Relaxed structures: Fm-3m BaF2(111) on Pm-3m Na3OCl(100)

6 cells of BaF2(111) on 5 of Na3OCl(100), with [10-1] along [010]; the film is strained by +1.8% and −2.0% in the plane and +0.2% along its normal. The learned potential PET-MAD placed the film on the substrate, for up to three pairs of terminations. DFT then relaxed up to 6 Å on each side of the interface, with the rest of the substrate held and the rest of the film rigid, and the same atoms of each slab alone.

The interface (36 Ba, 25 Cl, 72 F, 75 Na and 25 O atoms), relaxed in r2SCAN+rVV10:
233
Lattice="4.4327 0 0 0 22.1636 0 0 0 56" pbc="T T F"
Na 2.217 2.217 7.311
Na 2.217 6.65 7.311
Na 2.217 11.083 7.311
Na 2.217 15.515 7.311
Na 2.217 19.948 7.311
Cl 4.425 0.002 7.417
Cl 4.425 4.435 7.417
Cl 4.425 8.867 7.417
Cl 4.425 13.3 7.417
Cl 4.425 17.733 7.417
Na 2.204 0.002 9.508
O 2.216 2.218 9.488
Na 4.432 2.222 9.503
Na 2.204 4.434 9.508
O 2.216 6.651 9.488
Na 4.432 6.655 9.503
Na 2.204 8.867 9.508
O 2.216 11.084 9.488
Na 4.432 11.087 9.503
Na 2.204 13.3 9.508
O 2.216 15.516 9.488
Na 4.432 15.52 9.503
Na 2.204 17.733 9.508
O 2.216 19.949 9.488
Na 4.432 19.953 9.503
Cl 4.429 0.008 11.713
Na 2.211 2.21 11.708
Cl 4.429 4.44 11.713
Na 2.211 6.643 11.708
Cl 4.429 8.873 11.713
Na 2.211 11.075 11.708
Cl 4.429 13.306 11.713
Na 2.211 15.508 11.708
Cl 4.429 17.738 11.713
Na 2.211 19.941 11.708
Na 2.216 0 13.921
Na 0 2.216 13.921
O 2.216 2.216 13.921
Na 2.216 4.433 13.921
Na 0 6.649 13.921
O 2.216 6.649 13.921
Na 2.216 8.865 13.921
Na 0 11.082 13.921
O 2.216 11.082 13.921
Na 2.216 13.298 13.921
Na 0 15.514 13.921
O 2.216 15.514 13.921
Na 2.216 17.731 13.921
Na 0 19.947 13.921
O 2.216 19.947 13.921
Cl 0 0 16.137
Na 2.216 2.216 16.137
Cl 0 4.433 16.137
Na 2.216 6.649 16.137
Cl 0 8.865 16.137
Na 2.216 11.082 16.137
Cl 0 13.298 16.137
Na 2.216 15.514 16.137
Cl 0 17.731 16.137
Na 2.216 19.947 16.137
Na 2.216 0 18.353
Na 0 2.216 18.353
O 2.216 2.216 18.353
Na 2.216 4.433 18.353
Na 0 6.649 18.353
O 2.216 6.649 18.353
Na 2.216 8.865 18.353
Na 0 11.082 18.353
O 2.216 11.082 18.353
Na 2.216 13.298 18.353
Na 0 15.514 18.353
O 2.216 15.514 18.353
Na 2.216 17.731 18.353
Na 0 19.947 18.353
O 2.216 19.947 18.353
Cl 0 0 20.57
Na 2.216 2.216 20.57
Cl 0 4.433 20.57
Na 2.216 6.649 20.57
Cl 0 8.865 20.57
Na 2.216 11.082 20.57
Cl 0 13.298 20.57
Na 2.216 15.514 20.57
Cl 0 17.731 20.57
Na 2.216 19.947 20.57
Na 2.216 0 22.786
Na 0 2.216 22.786
O 2.216 2.216 22.786
Na 2.216 4.433 22.786
Na 0 6.649 22.786
O 2.216 6.649 22.786
Na 2.216 8.865 22.786
Na 0 11.082 22.786
O 2.216 11.082 22.786
Na 2.216 13.298 22.786
Na 0 15.514 22.786
O 2.216 15.514 22.786
Na 2.216 17.731 22.786
Na 0 19.947 22.786
O 2.216 19.947 22.786
Cl 4.411 0.149 24.893
Cl 4.402 8.812 24.915
Cl 0.141 13.149 24.947
Cl 4.42 17.681 24.939
Na 2.302 2.275 25.009
Cl 4.376 4.428 25.027
Na 1.984 6.696 24.998
Na 2.414 10.966 25.009
Na 2.235 15.625 25.012
Na 2.051 19.867 25.059
Na 0.102 2.053 26.943
Na 2.585 13.216 26.923
Na 4.071 6.561 27.132
Na 2.176 0.091 27.192
Na 2.148 4.514 27.233
Na 1.808 8.893 27.161
O 2.273 15.366 27.215
O 1.844 6.705 27.262
O 2.499 10.991 27.31
Na 0.281 11.419 27.252
Na 1.818 17.676 27.288
O 1.917 19.977 27.303
O 2.317 2.353 27.387
Na 0.041 15.345 27.362
Na 4.141 20.233 27.448
F 0.01 0.296 28.266
F 4.097 13.172 28.612
F 3.743 5.108 28.881
F 1.039 9.068 29.225
F 1.044 16.7 29.254
F 3.688 19.966 29.655
Ba 3.498 2.681 29.834
Ba 1.408 6.52 29.882
Ba 3.281 10.339 29.892
Ba 1.613 14.141 29.94
Ba 1.441 21.135 30.068
Ba 3.393 17.607 30.303
F 1.345 3.845 30.692
F 3.508 7.747 30.806
F 1.198 11.649 30.814
F 3.531 0.394 30.985
F 3.767 15.095 30.983
F 1.248 18.771 31.137
F 3.535 2.887 32.605
F 1.33 6.518 32.63
F 3.48 10.27 32.607
F 1.425 13.963 32.663
F 1.336 21.332 32.732
F 3.507 17.603 32.842
Ba 1.321 4.048 33.533
Ba 3.543 7.756 33.533
Ba 1.291 11.465 33.539
Ba 3.548 0.386 33.588
Ba 3.596 15.119 33.636
Ba 1.306 18.862 33.686
F 1.325 1.578 34.488
F 3.542 5.272 34.488
F 1.325 8.966 34.488
F 3.542 12.66 34.488
F 1.325 16.354 34.488
F 3.542 20.048 34.488
F 3.544 0.39 36.264
F 1.328 4.084 36.264
F 3.544 7.778 36.264
F 1.328 11.472 36.264
F 3.544 15.166 36.264
F 1.328 18.86 36.264
Ba 1.326 1.6 37.157
Ba 3.542 5.294 37.157
Ba 1.326 8.988 37.157
Ba 3.542 12.682 37.157
Ba 1.326 16.376 37.157
Ba 3.542 20.07 37.157
F 3.542 2.81 38.049
F 1.325 6.504 38.049
F 3.542 10.198 38.049
F 1.325 13.891 38.049
F 3.542 17.585 38.049
F 1.325 21.279 38.049
F 1.328 1.621 39.825
F 3.544 5.315 39.825
F 1.328 9.009 39.825
F 3.544 12.703 39.825
F 1.328 16.397 39.825
F 3.544 20.091 39.825
Ba 3.542 2.831 40.718
Ba 1.326 6.525 40.718
Ba 3.542 10.219 40.718
Ba 1.326 13.913 40.718
Ba 3.542 17.607 40.718
Ba 1.326 21.301 40.718
F 3.542 0.347 41.61
F 1.325 4.041 41.61
F 3.542 7.735 41.61
F 1.325 11.429 41.61
F 3.542 15.123 41.61
F 1.325 18.817 41.61
F 3.544 2.853 43.386
F 1.328 6.546 43.386
F 3.544 10.24 43.386
F 1.328 13.934 43.386
F 3.544 17.628 43.386
F 1.328 21.322 43.386
Ba 3.537 0.363 44.29
Ba 1.321 4.057 44.29
Ba 3.537 7.751 44.29
Ba 1.321 11.445 44.29
Ba 3.537 15.139 44.29
Ba 1.321 18.833 44.29
F 1.326 1.572 45.203
F 3.542 5.266 45.203
F 1.326 8.96 45.203
F 3.542 12.654 45.203
F 1.326 16.348 45.203
F 3.542 20.042 45.203
F 3.542 0.377 46.935
F 1.326 4.071 46.935
F 3.542 7.765 46.935
F 1.326 11.459 46.935
F 3.542 15.153 46.935
F 1.326 18.847 46.935
Ba 1.322 1.587 47.849
Ba 3.539 5.281 47.849
Ba 1.322 8.975 47.849
Ba 3.539 12.669 47.849
Ba 1.322 16.363 47.849
Ba 3.539 20.057 47.849
F 3.541 2.804 48.677
F 1.325 6.498 48.677
F 3.541 10.192 48.677
F 1.325 13.886 48.677
F 3.541 17.58 48.677
F 1.325 21.274 48.677

The strained slab of Fm-3m BaF2(111) alone (36 Ba and 72 F atoms), relaxed in r2SCAN+rVV10:
108
Lattice="4.4327 0 0 0 22.1636 0 0 0 33.6" pbc="T T F"
F 1.317 1.599 7.061
F 3.533 5.291 7.063
F 1.317 8.984 7.063
F 3.535 12.679 7.063
F 1.316 16.375 7.062
F 3.534 20.067 7.062
Ba 3.53 2.813 7.89
Ba 1.312 6.506 7.892
Ba 3.53 10.199 7.892
Ba 1.314 13.894 7.891
Ba 3.529 17.589 7.89
Ba 1.313 21.283 7.891
F 3.533 0.332 8.803
F 1.316 4.023 8.801
F 3.534 7.717 8.803
F 1.317 11.41 8.803
F 3.534 15.106 8.802
F 1.316 18.799 8.802
F 3.534 2.839 10.532
F 1.319 6.532 10.533
F 3.534 10.225 10.534
F 1.319 13.918 10.534
F 3.533 17.614 10.534
F 1.318 21.309 10.532
Ba 3.534 0.35 11.447
Ba 1.316 4.044 11.446
Ba 3.535 7.737 11.447
Ba 1.315 11.431 11.449
Ba 3.535 15.124 11.447
Ba 1.315 18.82 11.447
F 1.317 1.556 12.35
F 3.534 5.25 12.35
F 1.317 8.944 12.35
F 3.534 12.638 12.35
F 1.317 16.332 12.35
F 3.534 20.026 12.35
F 3.536 0.368 14.126
F 1.319 4.061 14.126
F 3.536 7.755 14.126
F 1.319 11.449 14.126
F 3.536 15.143 14.126
F 1.319 18.837 14.126
Ba 1.318 1.578 15.019
Ba 3.534 5.272 15.019
Ba 1.318 8.966 15.019
Ba 3.534 12.659 15.019
Ba 1.318 16.353 15.019
Ba 3.534 20.047 15.019
F 3.534 2.787 15.91
F 1.317 6.481 15.91
F 3.534 10.175 15.91
F 1.317 13.869 15.91
F 3.534 17.563 15.91
F 1.317 21.257 15.91
F 1.319 1.599 17.687
F 3.536 5.293 17.687
F 1.319 8.987 17.687
F 3.536 12.681 17.687
F 1.319 16.375 17.687
F 3.536 20.069 17.687
Ba 3.534 2.809 18.579
Ba 1.318 6.503 18.579
Ba 3.534 10.197 18.579
Ba 1.318 13.891 18.579
Ba 3.534 17.585 18.579
Ba 1.318 21.279 18.579
F 3.534 0.325 19.471
F 1.317 4.019 19.471
F 3.534 7.713 19.471
F 1.317 11.406 19.471
F 3.534 15.1 19.471
F 1.317 18.794 19.471
F 3.536 2.83 21.247
F 1.319 6.524 21.247
F 3.536 10.218 21.247
F 1.319 13.912 21.247
F 3.536 17.606 21.247
F 1.319 21.3 21.247
Ba 3.529 0.341 22.152
Ba 1.313 4.035 22.152
Ba 3.529 7.729 22.152
Ba 1.313 11.423 22.152
Ba 3.529 15.117 22.152
Ba 1.313 18.811 22.152
F 1.317 1.55 23.065
F 3.534 5.244 23.065
F 1.317 8.938 23.065
F 3.534 12.632 23.065
F 1.317 16.325 23.065
F 3.534 20.019 23.065
F 3.534 0.355 24.797
F 1.317 4.048 24.797
F 3.534 7.742 24.797
F 1.317 11.436 24.797
F 3.534 15.13 24.797
F 1.317 18.824 24.797
Ba 1.314 1.565 25.71
Ba 3.531 5.259 25.71
Ba 1.314 8.953 25.71
Ba 3.531 12.647 25.71
Ba 1.314 16.34 25.71
Ba 3.531 20.035 25.71
F 3.533 2.782 26.538
F 1.317 6.476 26.538
F 3.533 10.17 26.538
F 1.317 13.864 26.538
F 3.533 17.558 26.538
F 1.317 21.252 26.538

The interface (36 Ba, 25 Cl, 72 F, 75 Na and 25 O atoms), relaxed in r2SCAN+rVV10:
233
Lattice="4.4327 0 0 0 22.1636 0 0 0 56" pbc="T T F"
Na 2.219 0 7.13
Na 0.001 2.216 7.133
Na 2.219 4.433 7.13
Na 0.001 6.649 7.133
Na 2.219 8.866 7.13
Na 0.001 11.082 7.133
Na 2.219 13.298 7.13
Na 0.001 15.514 7.133
Na 2.219 17.731 7.13
Na 0.001 19.947 7.133
O 2.213 2.216 7.169
O 2.213 6.649 7.169
O 2.213 11.081 7.169
O 2.213 15.514 7.169
O 2.213 19.947 7.169
Cl 4.425 0.006 9.331
Cl 4.425 4.439 9.331
Cl 4.425 8.871 9.331
Cl 4.425 13.304 9.331
Cl 4.425 17.737 9.331
Na 2.211 2.211 9.38
Na 2.211 6.644 9.38
Na 2.211 11.077 9.38
Na 2.211 15.509 9.38
Na 2.211 19.942 9.38
Na 2.216 0 11.599
Na 0 2.216 11.599
O 2.216 2.216 11.599
Na 2.216 4.433 11.599
Na 0 6.649 11.599
O 2.216 6.649 11.599
Na 2.216 8.865 11.599
Na 0 11.082 11.599
O 2.216 11.082 11.599
Na 2.216 13.298 11.599
Na 0 15.514 11.599
O 2.216 15.514 11.599
Na 2.216 17.731 11.599
Na 0 19.947 11.599
O 2.216 19.947 11.599
Cl 0 0 13.816
Na 2.216 2.216 13.816
Cl 0 4.433 13.816
Na 2.216 6.649 13.816
Cl 0 8.865 13.816
Na 2.216 11.082 13.816
Cl 0 13.298 13.816
Na 2.216 15.514 13.816
Cl 0 17.731 13.816
Na 2.216 19.947 13.816
Na 2.216 0 16.032
Na 0 2.216 16.032
O 2.216 2.216 16.032
Na 2.216 4.433 16.032
Na 0 6.649 16.032
O 2.216 6.649 16.032
Na 2.216 8.865 16.032
Na 0 11.082 16.032
O 2.216 11.082 16.032
Na 2.216 13.298 16.032
Na 0 15.514 16.032
O 2.216 15.514 16.032
Na 2.216 17.731 16.032
Na 0 19.947 16.032
O 2.216 19.947 16.032
Cl 0 0 18.248
Na 2.216 2.216 18.248
Cl 0 4.433 18.248
Na 2.216 6.649 18.248
Cl 0 8.865 18.248
Na 2.216 11.082 18.248
Cl 0 13.298 18.248
Na 2.216 15.514 18.248
Cl 0 17.731 18.248
Na 2.216 19.947 18.248
Na 2.216 0 20.465
Na 0 2.216 20.465
O 2.216 2.216 20.465
Na 2.216 4.433 20.465
Na 0 6.649 20.465
O 2.216 6.649 20.465
Na 2.216 8.865 20.465
Na 0 11.082 20.465
O 2.216 11.082 20.465
Na 2.216 13.298 20.465
Na 0 15.514 20.465
O 2.216 15.514 20.465
Na 2.216 17.731 20.465
Na 0 19.947 20.465
O 2.216 19.947 20.465
Cl 4.424 13.321 22.641
Na 2.258 2.308 22.722
Cl 0.035 4.44 22.685
Na 2.245 6.544 22.727
Cl 4.413 8.883 22.675
Na 2.178 11.099 22.66
Na 2.234 15.524 22.658
Cl 4.417 17.737 22.653
Na 2.176 19.939 22.672
Cl 4.42 22.133 22.69
Na 2.182 8.918 24.754
Na 2.205 13.33 24.781
Na 2.202 17.707 24.816
Na 4.361 19.946 24.837
Na 2.179 22.127 24.84
Na 0.057 2.255 24.918
O 2.155 11.136 24.869
Na 4.365 11.105 24.862
Na 0.022 15.505 24.857
O 2.23 15.518 24.864
O 2.156 19.903 24.899
O 2.269 2.185 24.969
Na 0.04 6.6 24.954
O 2.255 6.688 24.989
Na 2.191 4.435 25.273
Cl 0.251 9.04 26.927
Cl 4.192 13.338 26.934
Cl 0.029 17.579 26.955
Cl 0.207 22.029 27.029
Cl 4.184 4.333 27.147
Na 1.914 11.351 27.076
Na 2.463 15.547 27.071
Na 1.776 19.749 27.084
Na 2.615 1.832 27.164
Na 2.435 7.24 27.157
F 1.23 11.812 29.25
F 2.99 1.082 29.326
F 2.937 8.034 29.27
F 3.022 15.657 29.278
F 1.182 19.498 29.284
F 1.037 4.592 29.904
Ba 3.302 13.162 30.139
Ba 0.897 16.96 30.136
Ba 0.874 9.395 30.171
Ba 3.307 20.715 30.175
Ba 0.838 2.14 30.296
Ba 3.234 5.713 30.361
F 1.012 14.41 31.041
F 3.174 10.652 31.061
F 3.176 18.173 31.052
F 1.039 21.803 31.145
F 3.117 3.226 31.247
F 0.946 7.061 31.22
F 3.211 13.216 32.81
F 0.955 16.921 32.808
F 3.22 20.615 32.831
F 0.933 2.11 32.929
F 0.955 9.545 32.857
F 3.188 5.826 32.962
Ba 0.983 14.421 33.748
Ba 3.164 3.339 33.826
Ba 0.97 7.045 33.812
Ba 3.176 10.722 33.756
Ba 3.178 18.128 33.753
Ba 0.987 21.814 33.795
F 3.184 0.857 34.681
F 0.968 4.551 34.681
F 3.184 8.245 34.681
F 0.968 11.939 34.681
F 3.184 15.633 34.681
F 0.968 19.327 34.681
F 3.187 3.363 36.457
F 0.97 7.057 36.457
F 3.187 10.751 36.457
F 0.97 14.445 36.457
F 3.187 18.138 36.457
F 0.97 21.832 36.457
Ba 3.185 0.879 37.35
Ba 0.969 4.573 37.35
Ba 3.185 8.267 37.35
Ba 0.969 11.961 37.35
Ba 3.185 15.655 37.35
Ba 0.969 19.349 37.35
F 0.968 2.088 38.242
F 3.184 5.782 38.242
F 0.968 9.476 38.242
F 3.184 13.17 38.242
F 0.968 16.864 38.242
F 3.184 20.558 38.242
F 3.187 0.9 40.018
F 0.97 4.594 40.018
F 3.187 8.288 40.018
F 0.97 11.982 40.018
F 3.187 15.676 40.018
F 0.97 19.37 40.018
Ba 0.969 2.11 40.911
Ba 3.185 5.804 40.911
Ba 0.969 9.498 40.911
Ba 3.185 13.192 40.911
Ba 0.969 16.886 40.911
Ba 3.185 20.58 40.911
F 3.184 3.32 41.803
F 0.968 7.014 41.803
F 3.184 10.708 41.803
F 0.968 14.402 41.803
F 3.184 18.096 41.803
F 0.968 21.789 41.803
F 0.97 2.131 43.579
F 3.187 5.825 43.579
F 0.97 9.519 43.579
F 3.187 13.213 43.579
F 0.97 16.907 43.579
F 3.187 20.601 43.579
Ba 3.18 3.336 44.483
Ba 0.964 7.03 44.483
Ba 3.18 10.724 44.483
Ba 0.964 14.418 44.483
Ba 3.18 18.112 44.483
Ba 0.964 21.806 44.483
F 3.185 0.851 45.396
F 0.968 4.545 45.396
F 3.185 8.239 45.396
F 0.968 11.933 45.396
F 3.185 15.627 45.396
F 0.968 19.321 45.396
F 3.185 3.35 47.128
F 0.968 7.044 47.128
F 3.185 10.738 47.128
F 0.968 14.431 47.128
F 3.185 18.125 47.128
F 0.968 21.819 47.128
Ba 3.181 0.866 48.041
Ba 0.965 4.56 48.041
Ba 3.181 8.254 48.041
Ba 0.965 11.948 48.041
Ba 3.181 15.642 48.041
Ba 0.965 19.336 48.041
F 0.968 2.083 48.87
F 3.184 5.777 48.87
F 0.968 9.471 48.87
F 3.184 13.165 48.87
F 0.968 16.859 48.87
F 3.184 20.553 48.87
